Relaxed structures from a DFT study of these cases:
- HfCl4 adsorbed on a full inhibitor layer of CF3COOH (bound by CF3COOH → C2OF3* + O* + ½ H2; 3.4 per nm²) on bare W(110)
- the reaction HfCl4 → HfCl3* + Cl* at a full inhibitor layer of CF3COOH (bound by CF3COOH → C2OF3* + O* + ½ H2; 3.4 per nm²) on bare W(110)
- HfCl4 adsorbed on a full inhibitor layer of CF3COOH (bound by CF3COOH → C2OF3* + O* + ½ H2; 3.4 per nm²), less one molecule per cell, on bare W(110)
- the reaction HfCl4 → HfCl3* + Cl* at a full inhibitor layer of CF3COOH (bound by CF3COOH → C2OF3* + O* + ½ H2; 3.4 per nm²), less one molecule per cell, on bare W(110)

They can include metastable forms and reference structures, such as a clean host or a free molecule. Learned potentials proposed many of the starting structures, and made any amorphous part.

A slab (C8Cl4F12HfO8W84), relaxed in r2SCAN+rVV10 with the first 42 atoms held:
117
Lattice="12.9382 0 0 -5.9863 11.47 0 0 0 25" pbc="T T F"
W 3.862 0.273 6
W 11.586 0.819 6
W 6.373 1.365 6
W 1.159 1.912 6
W 8.883 2.458 6
W 3.669 3.004 6
W -1.545 3.55 6
W 6.179 4.096 6
W 0.965 4.643 6
W 8.69 5.189 6
W 3.476 5.735 6
W -1.738 6.281 6
W 5.986 6.827 6
W 0.772 7.374 6
W 8.497 7.92 6
W 3.283 8.466 6
W -1.931 9.012 6
W 5.793 9.558 6
W 0.579 10.104 6
W -4.635 10.651 6
W 3.09 11.197 6
W 0 0 8.235
W 7.724 0.546 8.235
W 2.51 1.092 8.235
W 10.235 1.639 8.235
W 5.021 2.185 8.235
W -0.193 2.731 8.235
W 7.531 3.277 8.235
W 2.317 3.823 8.235
W 10.042 4.37 8.235
W 4.828 4.916 8.235
W -0.386 5.462 8.235
W 7.338 6.008 8.235
W 2.124 6.554 8.235
W -3.09 7.101 8.235
W 4.635 7.647 8.235
W -0.579 8.193 8.235
W 7.145 8.739 8.235
W 1.931 9.285 8.235
W -3.283 9.832 8.235
W 4.441 10.378 8.235
W -0.772 10.924 8.235
W 11.607 0.807 10.413
W 3.701 2.995 10.436
W -1.913 9.017 10.435
W 3.874 0.279 10.467
W 6.393 1.378 10.503
W 1.173 1.9 10.486
W 8.899 2.453 10.461
W -1.546 3.548 10.486
W 6.168 4.122 10.495
W 0.953 4.632 10.472
W 8.66 5.169 10.518
W 3.461 5.75 10.483
W -1.764 6.279 10.458
W 5.958 6.834 10.492
W 0.767 7.372 10.473
W 8.487 7.925 10.491
W 3.285 8.476 10.489
W 5.8 9.559 10.507
W 0.59 10.136 10.468
W -4.606 10.635 10.477
W 3.105 11.205 10.5
W 2.542 1.066 12.64
W 4.98 2.136 12.642
W -0.169 2.757 12.645
W 2.417 3.796 12.639
W -3.071 7.118 12.606
W -0.641 8.142 12.593
W 7.107 8.709 12.647
W -0.019 0.114 12.681
W 7.833 0.569 12.731
W 10.391 1.739 12.688
W 9.917 4.361 12.706
W 4.823 4.896 12.679
W -0.404 5.529 12.682
W 2.043 6.483 12.651
W 1.889 9.257 12.668
W -3.216 9.837 12.666
W 4.434 10.454 12.694
W -0.709 10.906 12.661
W 7.503 3.167 12.763
W 7.306 6.115 12.756
W 4.611 7.702 12.783
O 0.171 9.502 13.835
O 9.036 5.813 13.869
O 2.731 7.844 13.989
O 2.696 10.576 14.074
C -4.474 11.069 14.129
C 9.271 2.76 14.224
C 6.133 3.852 14.213
O 0.028 4.183 14.163
C 1.352 4.811 14.177
O -4.63 9.632 14.155
O 8.114 1.911 14.314
O 6.12 5.244 14.317
Cl 11.328 0.317 14.576
F 5.067 1.955 15.084
Cl 5.252 7.788 15.317
C 1.877 0.046 15.519
F 2.267 1.346 15.484
C 5.556 3.213 15.458
Hf 3.255 9.244 15.533
C 9.615 3.249 15.613
F 10.777 3.933 15.584
C 1.58 5.121 15.637
F 2.706 5.828 15.839
F 4.527 3.885 15.963
F -3.092 10.805 16.03
F 8.691 4.069 16.129
F 0.556 5.812 16.164
F 6.41 2.982 16.441
F 1.689 3.986 16.351
F -5.129 11.426 16.384
F 9.763 2.227 16.471
Cl 1.317 8.745 16.678
Cl 4.249 10.444 17.278

A slab (C8F12O8W84), relaxed in r2SCAN+rVV10 with the first 42 atoms held:
112
Lattice="12.9382 0 0 -5.9863 11.47 0 0 0 25" pbc="T T F"
W 3.862 0.273 6
W 11.586 0.819 6
W 6.373 1.365 6
W 1.159 1.912 6
W 8.883 2.458 6
W 3.669 3.004 6
W -1.545 3.55 6
W 6.179 4.096 6
W 0.965 4.643 6
W 8.69 5.189 6
W 3.476 5.735 6
W -1.738 6.281 6
W 5.986 6.827 6
W 0.772 7.374 6
W 8.497 7.92 6
W 3.283 8.466 6
W -1.931 9.012 6
W 5.793 9.558 6
W 0.579 10.104 6
W -4.635 10.651 6
W 3.09 11.197 6
W 0 0 8.235
W 7.724 0.546 8.235
W 2.51 1.092 8.235
W 10.235 1.639 8.235
W 5.021 2.185 8.235
W -0.193 2.731 8.235
W 7.531 3.277 8.235
W 2.317 3.823 8.235
W 10.042 4.37 8.235
W 4.828 4.916 8.235
W -0.386 5.462 8.235
W 7.338 6.008 8.235
W 2.124 6.554 8.235
W -3.09 7.101 8.235
W 4.635 7.647 8.235
W -0.579 8.193 8.235
W 7.145 8.739 8.235
W 1.931 9.285 8.235
W -3.283 9.832 8.235
W 4.441 10.378 8.235
W -0.772 10.924 8.235
W 11.605 0.812 10.394
W 3.698 2.986 10.44
W 3.87 0.271 10.469
W 6.396 1.375 10.503
W 1.172 1.911 10.492
W 8.895 2.456 10.465
W -1.542 3.555 10.487
W 6.174 4.12 10.498
W 0.957 4.638 10.475
W 8.667 5.172 10.52
W 3.459 5.735 10.465
W -1.76 6.282 10.469
W 5.975 6.831 10.465
W 0.765 7.371 10.477
W 8.49 7.932 10.492
W 3.287 8.469 10.491
W -1.912 9.021 10.452
W 5.802 9.574 10.489
W 0.594 10.121 10.486
W -4.609 10.65 10.487
W 3.102 11.196 10.495
W 10.369 1.709 12.632
W 4.98 2.116 12.633
W 2.417 3.799 12.644
W 2.051 6.483 12.642
W -3.074 7.116 12.613
W 4.587 7.68 12.638
W -0.624 8.14 12.62
W -0.047 0.103 12.667
W 7.803 0.568 12.741
W 2.529 1.058 12.669
W -0.202 2.723 12.668
W 9.91 4.357 12.72
W 4.837 4.885 12.663
W -0.407 5.511 12.691
W 7.071 8.72 12.659
W 1.9 9.22 12.738
W -3.243 9.834 12.69
W 4.465 10.505 12.677
W -0.723 10.905 12.673
W 7.483 3.215 12.794
W 7.3 6.145 12.769
O 2.959 7.861 13.838
O 9.025 5.822 13.885
O 0.18 9.539 13.866
O 2.814 10.643 13.877
C 9.304 2.642 14.218
O 0.047 4.186 14.174
C 1.364 4.823 14.181
O -4.638 9.588 14.19
C -4.61 11.027 14.152
O 8.073 1.909 14.317
C 6.171 3.983 14.258
O 6.085 5.367 14.349
F 5.151 2.025 15.045
F 2.387 1.329 15.287
C 1.802 0.094 15.49
C 5.542 3.31 15.46
F 10.763 3.964 15.487
C 9.723 3.103 15.593
C 1.578 5.25 15.615
F 2.726 5.919 15.774
F 4.439 3.913 15.893
F 0.578 6.047 16.048
F -3.274 10.799 16.098
F 0.794 0.285 16.341
F 8.757 3.741 16.259
F 10.126 2.073 16.353
F 1.605 4.183 16.432
F 6.332 3.122 16.5
